Relaxed point defects in SiCrLiO4 (P4122)

Each is one defect in a periodic cell, named by the atoms that it adds and removes. Nearby atoms may have rearranged, and its site needn't be the most stable one. Unless it was free, the lattice is the bulk crystal's, which may come from another functional.

One O vacancy (Cr16Li16O63Si16), relaxed in r2SCAN+U:
111
Lattice="5.6151 5.6151 -7.93 5.6151 -5.6151 -7.93 -5.6151 -5.6151 -7.93" pbc="T T T"
O 5.679 -4.291 -21.81
O 6.989 -2.904 -19.932
O 4.261 -5.591 -19.823
O 4.276 -2.885 -19.751
Si 4.238 -4.235 -18.839
Li 1.542 -8.421 -17.877
O 2.884 -4.27 -17.929
O 2.876 -6.968 -17.76
Cr 1.477 -5.615 -17.846
O 5.587 -4.262 -17.846
Li 1.571 -2.81 -17.847
Li 7.184 -2.812 -17.842
O 8.495 -1.349 -17.763
Si 4.229 -6.994 -16.853
Si 4.226 -1.37 -16.848
Si 9.843 -1.384 -16.85
Cr 0.009 -9.76 -15.853
O 1.354 -5.661 -15.856
O 4.263 -5.643 -15.864
Cr 0.002 -4.142 -15.86
Cr 5.614 -4.13 -15.86
Li 2.81 -4.042 -15.864
O 4.264 -2.723 -15.94
O 1.361 -0.023 -15.86
O 6.958 -0.029 -15.857
O 9.881 -0.029 -15.866
O 1.384 -8.383 -15.754
O 1.346 -2.733 -15.78
O 6.962 -2.733 -15.779
Si 1.397 -7.013 -14.864
Si 1.365 -1.381 -14.872
Si 6.988 -1.383 -14.86
O 2.757 -6.98 -13.961
O 2.703 -1.316 -13.951
O 8.35 -1.345 -13.963
O 0.041 -6.973 -13.884
Cr 4.141 -5.603 -13.877
O 0.033 -4.269 -13.876
O 5.644 -4.259 -13.876
Li 4.051 -2.77 -13.891
O 0.014 -1.36 -13.885
O 5.642 -1.347 -13.882
Cr 9.754 0.002 -13.878
Cr 4.045 0.081 -13.86
O 5.623 1.379 -13.873
O 2.736 -4.265 -13.801
O 8.342 1.349 -13.798
Si 1.386 -4.236 -12.887
Si 6.999 -4.226 -12.89
Si 1.477 1.339 -12.917
Si 6.988 1.391 -12.891
O 1.344 -2.888 -11.975
O 6.956 -2.873 -11.982
O 6.96 2.741 -11.977
Li -2.799 -7.185 -11.896
Li 2.81 -7.187 -11.902
Cr 0.017 -7.111 -11.899
O -1.341 -5.597 -11.898
O 1.36 -5.593 -11.902
O 4.265 -5.581 -11.893
Li 2.798 -1.568 -11.885
Li 8.421 -1.566 -11.905
Cr -0.002 -1.481 -11.896
Cr 5.606 -1.466 -11.914
O 1.347 -0.001 -11.875
O 4.244 0.045 -11.887
O 6.955 0.038 -11.902
O -1.35 -2.885 -11.822
O 4.262 -2.875 -11.815
O 4.265 2.733 -11.828
Si -1.378 -4.238 -10.92
Si 4.231 -4.225 -10.905
Si 4.225 1.391 -10.897
O -2.741 -4.268 -10.023
O 2.88 -4.268 -9.993
O 2.878 1.352 -9.983
O -0.033 -6.964 -9.907
Cr -4.145 -5.618 -9.922
Cr 1.477 -5.617 -9.914
O -0.033 -4.267 -9.92
O 5.587 -4.261 -9.919
Li 1.567 -2.809 -9.913
O -0.033 -1.354 -9.906
O 5.587 -1.35 -9.913
Cr 1.476 -0.003 -9.906
O 5.585 1.355 -9.916
O -2.738 -6.96 -9.835
O 2.88 -1.35 -9.821
Si 4.237 -1.385 -8.92
Li -2.763 -4.042 -8.101
O -1.349 -2.735 -8.01
O 4.283 -2.734 -8.007
O 4.271 2.877 -8.014
O -1.38 -5.618 -7.938
Cr 0.001 -4.144 -7.929
Li 2.811 -4.045 -7.931
O 1.35 -0.024 -7.919
O 4.268 -0.03 -7.934
Li 2.806 1.569 -7.927
O 1.346 -2.734 -7.847
Si 1.39 -1.381 -6.941
Li -1.442 -2.733 -5.984
O 0.033 -1.345 -5.951
O 2.74 -1.349 -6.03
Li 4.045 2.811 -5.953
Li 4.054 -2.811 -5.946
Cr 4.144 -0.004 -5.949
O 2.738 1.344 -5.864
Cr 0 -1.471 -3.963
O 1.349 0.032 -3.973
O -0.033 -1.351 -1.979
